Relaxed structures from a DFT study of these cases:
- N on O's site with added F near the interface of amorphous Al2O3 on amorphous InGaZnO4
- N on O's site near the interface of amorphous Al2O3 on amorphous InGaZnO4

They can include metastable forms and reference structures, such as a clean host or a free molecule. Learned potentials proposed many of the starting structures, and made any amorphous part.

A periodic cell (Al52Ga20In20NO157Zn20, charge +4, net moment 1 μB), relaxed in r2SCAN:
270
Lattice="11 0 0 0 11 0 0 0 25.6374" pbc="T T T"
Ga 8.249 3.735 0.102
O 7.575 9.471 0.224
O 0.268 9.899 0.242
In 2.611 3.982 0.483
O 5.705 7.201 0.634
Zn 6.819 0.157 0.709
Zn 3.496 0.548 0.668
In 9.411 9.082 1.045
Ga 5.702 5.323 1.067
In 3.603 7.544 1.078
O 1.419 7.721 1.136
O 5.82 3.238 1.152
O 8.991 5.21 1.161
In 0.008 6.149 1.198
O 3.854 5.406 1.346
O 3.027 2.212 1.645
Zn 0.101 2.893 1.598
O 9.139 3.009 1.611
O 3.333 9.841 1.627
O 0.291 0.978 1.698
Zn 1.46 9.63 1.828
O 0.939 4.487 2.216
O 5.789 0.289 2.393
O 9.646 7.511 2.533
O 8.78 10.589 2.476
Ga 5.81 2.135 2.552
O 6.416 5.587 2.854
Zn 8.441 5.842 3.02
Ga 10.359 0.281 3.094
O 4.324 7.732 3.1
Ga 2.863 2.04 3.448
O 0.394 9.724 3.496
In 4.273 9.908 3.513
Zn 8.889 2.901 3.553
O 7.211 2.094 3.742
O 1.054 6.735 3.725
O 4.619 2.711 3.883
Zn 4.986 4.737 3.934
Ga 1.345 4.896 3.994
Ga 10.721 7.979 3.986
In 7.376 10.929 4.112
O 2.926 0.399 4.23
Zn 2.877 7.15 4.248
O 9.397 4.573 4.276
In 6.053 7.361 4.295
O 1.676 3.033 4.399
O 10.117 1.473 4.478
O 3.223 5.224 4.593
O 6.01 9.428 4.551
O 7.949 6.909 5.005
Zn 1.595 10.192 5.014
O 2.959 8.849 5.149
Ga 5.734 2.467 5.474
O 6.195 4.265 5.503
O 8.716 10.068 5.531
Zn 0.138 2.956 5.652
O 10.658 8.152 5.794
O 6.663 0.982 5.912
O 0.849 4.91 5.92
In 8.316 4.997 5.972
O 5.128 6.854 6.151
In 2.788 4.037 6.356
In 9.784 0.547 6.469
O 4.173 2.35 6.604
In 8.665 8.235 6.618
Zn 0.292 6.542 6.733
O 0.857 10.761 6.733
In 3.888 8.285 6.925
O 9.742 2.629 7.03
Zn 2.733 0.899 7.058
O 1.524 2.515 7.172
Zn 5.725 5.386 7.288
O 4.254 10.379 7.345
O 9.4 6.306 7.397
In 6.411 10.775 7.527
O 1.754 7.66 7.614
O 7.426 4.41 7.79
O 7.061 8.818 7.901
Ga 0.832 9.275 7.857
O 4.03 4.546 8.016
O 8.444 0.412 8.13
In 8.071 2.531 8.492
Ga 4.422 2.577 8.52
O 6.078 1.727 8.645
O 10.15 9.083 8.635
In 0.237 3.053 8.749
Zn 8.531 5.513 9.025
O 4.184 8.272 9.036
O 3.301 1.1 9.092
Ga 3.904 10.189 9.234
O 1.974 9.738 9.337
O 5.94 6.022 9.372
O 10.914 1.184 9.632
O 9.426 3.81 9.626
Zn 2.268 7.637 9.589
In 6.265 8.059 9.7
Ga 4.377 5.183 9.8
O 1.686 3.948 9.939
In 9.355 10.909 9.96
Zn 1.605 0.476 10.086
Ga 10.057 7.964 10.15
O 8.404 7.098 10.2
O 5.582 10.24 10.182
O 4.456 3.368 10.271
O 0.553 6.977 10.412
Zn 6.152 1.177 10.541
O 8.072 1.499 10.6
O 3.281 6.347 10.759
Ga 2.825 2.953 11.103
O 9.809 9.416 11.339
In 9.251 2.867 11.628
In 1.167 5.335 11.565
O 2.134 1.368 11.681
O 3.415 9.274 11.881
Zn 7.954 6.43 11.992
Ga 4.093 7.466 12.011
O 5.937 7.722 12.024
O 5.185 1.3 12.182
O 10.973 3.706 12.24
Zn 4.917 10.404 12.302
O 2.765 4.212 12.411
O 8.25 4.626 12.391
O 5.585 4.803 12.437
O 10.08 1.168 12.868
Ga 0.935 1.27 13.072
Ga 9.839 9.059 13.172
O 8.354 7.868 13.258
N 5.482 4.086 13.431
O 0.54 8.282 13.447
Ga 2.265 9.107 13.368
Ga 5.915 2.1 13.595
O 3.196 7.264 13.551
O 0.698 5.613 13.681
Ga 6.64 8.353 13.746
O 7.683 2.417 13.87
O 6.151 10.134 13.917
O 1.55 10.765 13.922
Al 0.152 3.995 14.009
Zn 3.511 4.421 14.043
Al 8.061 4.174 14.062
O 1.135 2.576 14.323
Al 0.633 6.998 14.694
O 9.533 9.988 14.699
In 9.275 1.096 14.844
O 9.59 3.839 14.853
O 7.454 5.577 14.974
O 3.148 9.239 15.085
O 5.266 1.517 15.247
O 5.719 7.593 15.223
Al 3.617 7.516 15.373
O 4.082 5.716 15.456
Al 6.103 10.927 15.541
O 10.191 7.237 15.654
Al 2.003 10.46 15.678
O 3.11 3.485 15.791
Al 5.819 5.753 15.824
O 1.942 6.819 15.828
O 7.713 0.362 16.136
Al 1.386 2.511 16.114
Al 8.607 6.525 16.095
O 0.715 4.271 16.199
Al 9.865 8.986 16.182
O 2.324 1.044 16.301
Al 2.365 5.122 16.269
O 8.17 8.283 16.343
O 10.57 1.889 16.431
Al 4.603 2.744 16.432
O 0.542 9.659 16.366
O 5.811 4.069 16.596
Al 9.872 3.592 16.705
O 5.511 9.779 16.73
Al 6.511 8.263 16.925
O 8.103 2.775 17.213
O 8.916 5.121 17.153
O 6.682 6.399 17.32
O 3.978 7.684 17.328
Al 7.298 4.282 17.582
Al 7.857 1.122 17.746
O 2.761 10.182 17.678
O 4.311 1.963 17.939
Al 4.227 9.337 17.872
O 2.559 5.224 17.987
O 1.552 2.58 18.076
Al 1.028 9.582 18.079
Al 2.646 1.055 18.172
Al 2.773 6.911 18.421
O 10.166 9.075 18.436
O 10.306 3.489 18.521
O 6.462 0.513 18.648
O 1.387 7.954 18.59
O 9.316 0.766 18.682
Al 10.875 1.774 18.675
Al 1.145 4.297 18.699
O 6.722 8.512 18.695
O 0.88 0.205 18.822
O 0.093 5.731 18.857
Al 7.199 6.792 19.128
Al 9.437 5.037 19.236
Al 10.698 7.42 19.248
O 7.448 4.737 19.287
O 8.935 6.835 19.299
Al 5.116 1.497 19.491
Al 9.474 10.262 19.605
O 4.566 9.358 19.654
Al 6.384 9.97 19.817
O 3.382 0.855 19.889
O 3.476 6.759 20.022
O 5.962 6.402 20.341
O 5.972 2.829 20.421
O 1.854 4.253 20.387
O 0.436 1.907 20.455
O 8.008 10.151 20.497
Al 0.952 0.188 20.72
Al 6.147 4.641 20.774
Al 4.865 7.766 20.789
O 2.037 9.752 20.825
O 5.631 0.37 20.931
O 9.759 4.692 20.951
O 0.116 7.461 20.971
O 10.438 10.329 21.041
Al 3.727 10.415 20.982
Al 2.949 5.471 21.105
Al 1.272 2.994 21.502
O 6.216 8.793 21.48
O 4.383 4.559 21.648
Al 6.589 1.73 21.756
Al 0.062 5.782 21.819
Al 1.654 8.166 21.762
O 3.622 8.348 22.005
Al 7.627 9.595 22.131
O 1.837 6.308 22.185
O 8.243 2.316 22.252
O 7.179 4.837 22.286
Al 8.868 4.164 22.407
O 0.975 0.444 22.531
O 2.673 2.437 22.499
O 0.444 3.999 22.648
Al 10.605 10.198 22.844
O 3.863 10.95 22.765
Al 4.131 3.335 22.902
O 9.076 9.053 22.982
O 7.113 0.113 23.096
O 5.59 2.327 23.127
O 9.808 5.976 23.071
Al 2.443 0.842 23.308
O 0.759 8.832 23.274
O 5.043 6.516 23.531
Al 4.15 7.979 23.628
Al 6.572 5.785 23.664
Al 5.364 10.885 23.718
Al 8.467 1.374 23.77
Al 9.298 7.457 23.771
O 9.941 0.447 24.158
O 9.293 3.67 24.179
O 7.597 7.156 24.201
O 5.387 9.176 24.235
Al 0.071 3.945 24.332
O 4.06 3.475 24.668
O 2.848 8.087 24.777
O 2.107 0.525 24.966
Al 5.68 2.632 25.028
Al 1.056 8.39 25.009
O 6.663 4.64 25.072
O 7.505 1.953 25.188
O 1.001 5.125 25.248
Al 6.561 8.227 25.169
O 5.186 0.809 25.252
O 0.516 2.55 25.306
O 10.265 7.63 25.266
Al 0.379 0.729 25.453

A periodic cell (Al52Ga20In20NO157Zn20, charge +1), relaxed in r2SCAN:
270
Lattice="11 0 0 0 11 0 0 0 25.6374" pbc="T T T"
O 7.577 9.473 0.231
Ga 8.303 3.74 0.315
O 0.28 9.907 0.253
In 2.582 3.934 0.499
Zn 6.938 0.243 0.67
Zn 3.554 0.52 0.667
O 5.715 7.186 0.675
Ga 5.702 5.296 1.078
O 8.982 5.308 1.11
In 3.585 7.501 1.08
O 1.395 7.705 1.139
In 9.412 9.074 1.058
O 5.856 3.214 1.186
In 10.956 6.129 1.158
O 3.847 5.372 1.331
O 3.102 2.18 1.649
O 9.082 2.641 1.614
Zn 10.984 2.882 1.634
O 3.348 9.806 1.612
O 0.421 0.961 1.752
Zn 1.471 9.625 1.843
O 0.938 4.453 2.184
O 5.838 0.267 2.364
O 9.647 7.527 2.544
O 8.808 10.577 2.488
Ga 5.8 2.099 2.58
O 6.404 5.538 2.875
Zn 8.464 5.791 2.963
Ga 10.382 0.288 3.093
O 4.309 7.684 3.096
Ga 2.849 1.993 3.439
Zn 8.851 2.852 3.507
O 0.411 9.711 3.507
In 4.287 9.864 3.496
O 1.055 6.695 3.72
O 7.155 2.075 3.849
O 4.599 2.663 3.912
Zn 4.993 4.674 3.966
Ga 1.339 4.854 3.971
Ga 10.739 7.964 3.976
In 7.387 10.896 4.138
O 2.931 0.348 4.211
O 9.381 4.515 4.265
Zn 2.877 7.101 4.255
In 6.053 7.301 4.287
O 1.657 2.99 4.378
O 10.114 1.443 4.505
O 6.036 9.364 4.481
O 3.216 5.173 4.582
O 7.945 6.858 5.013
Zn 1.605 10.156 5.038
O 2.959 8.802 5.138
Ga 5.742 2.403 5.5
O 6.182 4.216 5.542
O 8.763 10.039 5.507
Zn 0.114 2.928 5.643
O 10.665 8.104 5.782
O 0.849 4.878 5.904
O 6.592 0.87 5.965
In 8.325 4.955 5.976
O 5.089 6.802 6.136
In 2.785 4.003 6.356
In 9.778 0.519 6.502
O 4.167 2.341 6.634
In 8.677 8.202 6.597
Zn 0.293 6.507 6.734
O 0.846 10.718 6.744
In 3.88 8.253 6.929
O 9.723 2.612 7.041
Zn 2.739 0.884 7.063
O 1.51 2.491 7.17
Zn 5.721 5.351 7.303
O 4.164 10.351 7.301
O 9.418 6.263 7.405
O 1.742 7.64 7.627
In 6.373 10.767 7.671
O 7.444 4.401 7.804
O 7.039 8.755 7.796
Ga 0.815 9.262 7.904
O 3.995 4.535 8.045
O 8.436 0.387 8.157
In 8.063 2.517 8.538
Ga 4.395 2.602 8.577
O 10.122 9.023 8.634
O 6.064 1.816 8.704
In 0.217 3.011 8.762
O 3.308 1.084 9.094
Zn 8.556 5.476 9.056
O 4.181 8.262 9.053
Ga 3.885 10.169 9.197
O 5.922 6.02 9.332
O 1.96 9.703 9.38
O 10.959 1.081 9.512
Zn 2.21 7.564 9.588
In 6.318 8.058 9.637
O 9.431 3.764 9.672
Ga 4.375 5.215 9.831
O 5.698 10.299 9.826
O 1.615 3.95 9.979
In 9.37 10.906 10.004
Zn 1.647 0.482 10.11
O 8.329 7.05 10.218
Ga 9.976 7.907 10.163
O 4.392 3.422 10.341
O 0.481 6.912 10.405
Zn 6.124 1.111 10.601
O 8.049 1.458 10.593
O 3.294 6.395 10.771
Ga 2.777 3.043 11.203
O 9.812 9.377 11.323
In 0.918 5.247 11.603
O 2.156 1.396 11.69
In 9.15 2.797 11.75
Ga 4.133 7.643 11.88
O 5.945 7.941 11.883
O 3.407 9.419 11.913
Zn 7.568 6.323 12.036
O 5.146 1.394 12.216
O 10.973 3.501 12.323
O 8.395 4.659 12.39
O 2.597 4.26 12.538
O 5.714 5.349 12.74
Zn 4.658 10.642 12.704
O 10.069 0.988 12.762
Ga 0.888 1.267 13.02
O 8.298 7.89 13.196
Ga 9.779 9.06 13.164
Ga 2.203 9.075 13.359
Zn 3.855 5.215 13.475
O 3.292 7.277 13.455
O 0.503 8.268 13.455
Ga 5.857 2.399 13.567
O 0.358 5.618 13.642
O 7.731 2.312 13.654
Ga 6.626 8.408 13.708
N 5.92 4.307 13.838
O 1.582 10.768 13.88
Al 7.939 4.179 14.019
O 6.108 10.164 13.958
Al 0.098 3.944 14.126
O 0.991 2.439 14.381
Al 0.533 6.963 14.698
O 9.529 10.018 14.689
In 9.277 1.162 14.787
O 9.473 3.64 14.88
O 7.676 5.664 15.019
O 3.131 9.219 15.048
O 5.3 1.565 15.207
O 5.736 7.555 15.153
Al 5.88 5.533 15.429
O 4.087 5.726 15.405
Al 3.653 7.511 15.362
Al 6.135 -0.001 15.554
Al 1.993 10.466 15.637
O 1.952 6.78 15.679
O 3.074 3.433 15.829
O 10.198 7.295 15.765
O 0.684 4.275 16.039
O 7.746 0.434 16.138
Al 1.437 2.519 16.112
Al 2.441 5.072 16.121
Al 8.607 6.581 16.225
Al 9.848 9.043 16.183
O 2.328 1.016 16.303
Al 4.598 2.776 16.38
O 8.159 8.364 16.372
O 0.542 9.694 16.359
O 10.577 1.867 16.553
O 5.821 4.083 16.59
Al 9.824 3.556 16.723
O 5.52 9.78 16.691
Al 6.477 8.203 16.869
O 8.994 5.134 17.222
O 8.087 2.842 17.286
O 6.797 6.382 17.303
O 3.97 7.696 17.288
Al 7.278 4.398 17.566
O 2.784 10.182 17.692
Al 7.877 1.17 17.755
O 4.357 1.959 17.903
O 2.507 5.242 17.877
Al 4.253 9.341 17.853
Al 2.683 1.075 18.144
O 1.586 2.598 18.061
Al 1.046 9.604 18.063
Al 2.758 6.901 18.36
O 10.363 3.519 18.527
O 10.186 9.112 18.458
O 6.486 0.513 18.634
Al 10.898 1.778 18.602
O 1.392 7.97 18.566
O 9.315 0.798 18.718
Al 1.163 4.309 18.685
O 6.651 8.494 18.669
O 0.894 0.21 18.822
O 0.132 5.761 18.916
Al 7.197 6.799 19.119
Al 9.457 5.062 19.193
O 7.45 4.769 19.305
O 8.944 6.872 19.282
Al 10.706 7.455 19.25
Al 5.154 1.53 19.466
O 4.547 9.368 19.649
Al 9.484 10.293 19.618
Al 6.381 9.967 19.787
O 3.381 0.922 19.871
O 3.471 6.746 19.962
O 5.959 6.407 20.348
O 0.455 1.918 20.43
O 1.892 4.24 20.368
O 6.012 2.816 20.455
O 8.005 10.123 20.479
Al 0.967 0.207 20.71
Al 6.175 4.641 20.781
Al 4.849 7.775 20.754
O 5.596 0.368 20.881
O 9.751 4.744 20.93
O 2.084 9.786 20.854
Al 3.771 10.508 20.942
O 0.104 7.515 20.986
Al 2.956 5.481 21.079
O 10.445 10.361 21.058
Al 1.29 2.992 21.485
O 6.197 8.79 21.468
O 4.389 4.582 21.648
Al 6.613 1.674 21.822
Al 0.042 5.811 21.788
Al 1.669 8.189 21.771
O 3.609 8.233 22.02
Al 7.601 9.615 22.127
O 1.806 6.287 22.151
O 8.281 2.346 22.255
O 7.2 4.858 22.306
Al 8.892 4.201 22.392
O 0.99 0.481 22.528
O 2.688 2.462 22.513
O 0.395 3.959 22.63
O 3.876 10.945 22.755
Al 4.149 3.369 22.92
Al 10.607 10.242 22.86
O 7.006 0.104 23.006
O 9.067 9.079 22.989
O 5.617 2.397 23.133
O 9.793 5.949 23.089
Al 2.466 0.851 23.305
O 0.772 8.868 23.277
O 5.035 6.442 23.634
Al 4.149 7.91 23.644
Al 6.588 5.755 23.715
Al 5.362 10.832 23.735
Al 9.283 7.465 23.767
Al 8.71 1.718 23.875
O 10.004 0.526 24.193
O 9.315 3.543 24.225
O 7.588 7.162 24.205
Al 0.104 3.927 24.333
O 5.364 9.127 24.257
O 4.067 3.472 24.693
O 2.834 8.051 24.778
O 2.148 0.519 24.966
Al 5.719 2.642 25.026
Al 1.049 8.395 25.014
O 6.699 4.603 25.108
O 5.204 0.804 25.233
O 7.506 1.947 25.185
O 1.007 5.138 25.216
O 10.274 7.659 25.234
Al 6.56 8.217 25.205
O 0.593 2.569 25.351
Al 0.444 0.735 25.506

A periodic cell (Al52Ga20In20NO157Zn20, charge +2, net moment 1 μB), relaxed in r2SCAN:
270
Lattice="11 0 0 0 11 0 0 0 25.6374" pbc="T T T"
O 7.57 9.477 0.235
Ga 8.289 3.742 0.32
O 0.266 9.909 0.256
In 2.575 3.936 0.505
Zn 6.933 0.249 0.661
Zn 3.543 0.518 0.662
O 5.696 7.188 0.66
Ga 5.695 5.302 1.074
O 8.976 5.308 1.111
In 3.572 7.5 1.082
O 1.384 7.708 1.143
In 9.404 9.07 1.058
O 5.86 3.221 1.185
In 10.951 6.129 1.157
O 3.841 5.372 1.341
O 3.108 2.178 1.647
O 9.077 2.636 1.609
Zn 10.978 2.884 1.634
O 3.342 9.81 1.616
O 0.426 0.965 1.754
Zn 1.465 9.627 1.837
O 0.938 4.452 2.183
O 5.84 0.263 2.365
O 9.648 7.527 2.546
O 8.808 10.577 2.486
Ga 5.793 2.096 2.57
O 6.407 5.545 2.868
Zn 8.47 5.79 2.961
Ga 10.382 0.288 3.086
O 4.316 7.689 3.091
Ga 2.856 1.989 3.434
Zn 8.845 2.85 3.498
O 0.411 9.713 3.506
In 4.296 9.865 3.491
O 1.056 6.693 3.725
O 7.151 2.075 3.841
O 4.603 2.666 3.907
Zn 4.996 4.674 3.953
Ga 1.343 4.852 3.967
Ga 10.744 7.966 3.974
In 7.39 10.89 4.124
O 2.954 0.355 4.231
Zn 2.88 7.1 4.238
O 9.399 4.504 4.258
In 6.066 7.3 4.269
O 1.669 2.988 4.377
O 10.117 1.44 4.501
O 6.038 9.362 4.494
O 3.223 5.175 4.58
O 7.96 6.85 4.997
Zn 1.616 10.155 5.017
O 2.963 8.796 5.133
Ga 5.769 2.396 5.477
O 6.2 4.212 5.527
O 8.761 10.023 5.5
Zn 0.121 2.923 5.629
O 10.683 8.107 5.786
O 0.857 4.865 5.904
O 6.624 0.87 5.958
In 8.339 4.947 5.96
O 5.124 6.793 6.127
In 2.799 3.983 6.334
In 9.795 0.502 6.475
O 4.195 2.329 6.625
In 8.686 8.184 6.577
Zn 0.31 6.499 6.72
O 0.873 10.721 6.732
In 3.898 8.23 6.904
Zn 2.769 0.873 7.032
O 9.747 2.595 7.042
O 1.535 2.477 7.162
Zn 5.744 5.331 7.271
O 4.204 10.328 7.29
O 9.431 6.255 7.396
O 1.767 7.621 7.621
In 6.404 10.725 7.633
O 7.46 4.381 7.79
O 7.079 8.728 7.824
Ga 0.862 9.251 7.867
O 4.022 4.52 8.027
O 8.456 0.372 8.133
In 8.079 2.499 8.517
Ga 4.427 2.576 8.559
O 10.174 9.045 8.618
O 6.087 1.771 8.691
In 0.228 3 8.736
Zn 8.57 5.462 9.035
O 4.193 8.22 9.031
O 3.341 1.065 9.085
Ga 3.909 10.141 9.172
O 5.968 5.991 9.343
O 1.994 9.694 9.364
O 10.979 1.097 9.544
Zn 2.272 7.557 9.584
O 9.438 3.75 9.675
In 6.321 8.021 9.654
Ga 4.39 5.202 9.782
O 5.71 10.225 9.843
O 1.633 3.924 9.964
In 9.402 10.884 9.955
Zn 1.673 0.475 10.086
Ga 10.074 7.936 10.127
O 8.431 7.064 10.2
O 4.428 3.412 10.332
O 0.545 6.91 10.402
Zn 6.159 1.044 10.554
O 8.072 1.419 10.581
O 3.334 6.346 10.787
Ga 2.811 3.017 11.17
O 9.869 9.388 11.308
In 0.924 5.212 11.56
O 2.177 1.385 11.681
In 9.157 2.751 11.735
O 3.417 9.315 11.934
Ga 4.144 7.545 11.95
O 5.966 7.804 11.974
Zn 8.107 6.464 12.059
O 5.167 1.254 12.164
O 10.932 3.514 12.33
O 8.347 4.66 12.374
O 2.574 4.217 12.513
Zn 4.709 10.507 12.661
O 10.115 0.929 12.783
Ga 0.924 1.266 13.023
O 8.383 7.981 13.227
Ga 9.859 9.2 13.163
Ga 2.213 9.089 13.378
Ga 5.936 2.133 13.54
O 3.293 7.204 13.525
O 0.522 8.294 13.452
O 7.808 2.243 13.624
O 5.454 5.166 13.629
O 0.386 5.63 13.622
N 6.11 4.011 13.675
Zn 3.5 5.181 13.74
Ga 6.657 8.38 13.718
O 1.613 10.781 13.9
Al 7.977 4.163 14.032
O 6.148 10.147 13.967
Al 0.102 3.96 14.121
O 0.992 2.457 14.375
Al 0.525 6.982 14.683
O 9.556 10.028 14.746
In 9.321 1.143 14.817
O 9.483 3.672 14.886
O 7.635 5.685 14.974
O 3.145 9.227 15.053
O 5.291 1.511 15.209
O 5.731 7.616 15.19
Al 3.605 7.536 15.442
Al 5.865 5.742 15.568
O 4.055 5.78 15.6
Al 6.144 10.966 15.577
O 1.908 6.791 15.709
Al 2.022 10.484 15.665
O 3.075 3.484 15.79
O 10.194 7.296 15.751
O 7.747 0.426 16.147
Al 1.427 2.539 16.11
O 0.675 4.288 16.053
Al 2.399 5.099 16.22
Al 8.611 6.581 16.176
Al 9.866 9.039 16.24
O 2.346 1.057 16.298
Al 4.602 2.789 16.343
O 8.162 8.352 16.379
O 0.571 9.692 16.363
O 10.577 1.883 16.546
O 5.849 4.093 16.466
Al 9.818 3.569 16.731
O 5.509 9.789 16.723
Al 6.492 8.249 16.898
O 8.949 5.143 17.194
O 8.079 2.834 17.276
O 6.708 6.39 17.267
O 3.919 7.732 17.336
Al 7.257 4.376 17.537
O 2.784 10.217 17.678
Al 7.865 1.167 17.761
O 4.367 2.017 17.892
Al 4.242 9.365 17.889
O 2.48 5.258 17.954
Al 2.689 1.116 18.143
O 1.575 2.624 18.06
Al 1.052 9.623 18.07
Al 2.736 6.924 18.42
O 10.156 9.123 18.415
O 10.336 3.528 18.529
O 6.471 0.516 18.634
Al 10.886 1.787 18.612
O 1.369 7.993 18.596
O 9.308 0.805 18.715
Al 1.126 4.319 18.729
O 6.644 8.495 18.683
O 0.886 0.225 18.818
O 0.091 5.775 18.892
Al 7.162 6.789 19.12
Al 9.422 5.078 19.195
O 7.412 4.787 19.27
O 8.91 6.883 19.269
Al 10.678 7.464 19.251
Al 5.155 1.549 19.463
Al 9.469 10.297 19.612
O 4.538 9.379 19.669
Al 6.368 9.973 19.811
O 3.391 0.941 19.851
O 3.449 6.762 20.009
O 0.442 1.929 20.425
O 1.846 4.261 20.404
O 5.934 6.411 20.356
O 6.013 2.828 20.454
O 7.997 10.133 20.483
Al 0.951 0.216 20.71
Al 6.147 4.646 20.794
Al 4.835 7.782 20.79
O 2.078 9.807 20.849
O 5.589 0.383 20.883
O 9.728 4.76 20.924
Al 3.763 10.532 20.947
O 0.09 7.518 20.983
O 10.44 10.353 21.046
Al 2.932 5.487 21.114
Al 1.258 2.993 21.509
O 6.191 8.801 21.473
O 4.368 4.575 21.65
Al 6.609 1.684 21.828
Al 0.023 5.82 21.797
Al 1.657 8.204 21.778
O 3.59 8.262 22.037
Al 7.595 9.626 22.136
O 1.783 6.302 22.177
O 8.277 2.355 22.259
O 7.186 4.864 22.303
Al 8.884 4.212 22.399
O 0.97 0.5 22.521
O 2.665 2.473 22.525
O 0.349 3.96 22.637
O 3.864 10.967 22.754
Al 4.134 3.368 22.929
Al 10.593 10.25 22.86
O 6.997 0.113 23.009
O 9.06 9.086 22.99
O 5.606 2.402 23.133
O 9.768 5.955 23.087
Al 2.446 0.857 23.309
O 0.764 8.885 23.277
O 5.022 6.455 23.6
Al 6.574 5.765 23.712
Al 4.136 7.923 23.655
Al 5.35 10.845 23.737
Al 9.266 7.472 23.77
Al 8.703 1.727 23.88
O 9.994 0.53 24.193
O 9.299 3.549 24.237
O 7.571 7.173 24.202
Al 0.087 3.928 24.346
O 5.352 9.14 24.26
O 4.058 3.477 24.698
O 2.82 8.056 24.785
O 2.133 0.512 24.965
Al 5.711 2.649 25.028
Al 1.036 8.4 25.014
O 6.685 4.612 25.104
O 5.194 0.813 25.236
O 7.495 1.95 25.186
O 1 5.139 25.216
O 10.266 7.66 25.231
Al 6.548 8.229 25.206
O 0.586 2.568 25.352
Al 0.432 0.736 25.509
